Relaxed point defects in K3Y3GaMg4AgS9Se3 (P3)

Each is one defect in a periodic cell, named by the atoms that it adds and removes. Nearby atoms may have rearranged, and its site needn't be the most stable one. Unless it was free, the lattice is the bulk crystal's, which may come from another functional.

P in place of one S atom (Ag3Ga3K9Mg12PS26Se9Y9, atomic moments summing to 0.5 μB), loosely relaxed in r2SCAN:
72
Lattice="10.5751 6.1055 0 0 12.211 0 0 0 13.9791" pbc="T T T"
S 7.017 4.056 2.142
S 3.519 6.099 2.147
S 3.556 10.167 2.136
S 10.574 10.178 2.148
S 7.053 12.22 2.145
S 3.526 2.038 2.175
S 0.003 8.106 2.167
S 7.027 8.162 2.165
P 10.563 18.3 2.158
Y 4.701 4.067 3.633
Y 1.168 6.09 3.634
Y 8.141 6.113 3.628
Y 4.692 8.143 3.631
Y 1.237 10.115 3.624
Y 8.231 10.186 3.636
Y 4.703 12.206 3.637
Y 8.224 14.259 3.624
Y 1.188 2.075 3.668
S 9.395 8.113 5.048
S 2.323 12.194 5.048
S 9.439 16.346 5.002
S 2.375 4.118 5.073
S 5.817 6.108 5.066
S 2.38 8.094 5.061
S 5.885 10.194 5.055
S 9.373 12.218 5.057
S 5.895 14.229 5.055
Mg 2.366 4.05 7.515
Mg 5.89 6.136 7.513
Mg 2.322 8.149 7.51
Mg 9.371 8.153 7.498
Mg 5.889 10.151 7.502
Mg 2.369 12.236 7.498
Mg 9.418 12.24 7.504
Mg 5.849 14.254 7.501
Mg 9.42 16.28 7.469
S 3.527 2.036 8.148
S 10.568 14.265 8.127
S 0.001 4.076 8.193
S 7.061 4.077 8.174
S 7.051 8.144 8.151
S 3.527 10.179 8.188
S 0.003 0.011 8.384
S 3.524 6.112 8.394
S 7.05 12.214 8.384
Mg -0.001 4.073 10.597
Mg 7.05 4.078 10.581
Mg 3.517 10.18 10.591
Ag 10.561 14.22 10.642
Ga 3.531 6.107 10.734
Ag 7.041 8.115 10.664
Ga 0.005 12.205 10.728
Ga 7.053 12.209 10.721
Ag 3.51 14.225 10.662
Se 4.712 4.215 11.639
Se 1.307 6.021 11.64
Se 8.361 6.014 11.646
Se 4.555 8.089 11.648
Se 1.179 10.315 11.645
Se 8.233 10.323 11.639
Se 4.834 12.123 11.634
Se 8.077 14.188 11.632
Se 1.027 1.974 11.658
K 2.447 12.239 13.946
K 2.364 4.006 13.964
K 5.915 6.147 13.961
K 2.286 8.15 13.966
K 9.292 8.195 13.95
K 5.896 10.118 13.956
K 9.442 12.249 13.957
K 5.805 14.258 13.96
K 9.382 16.154 13.951
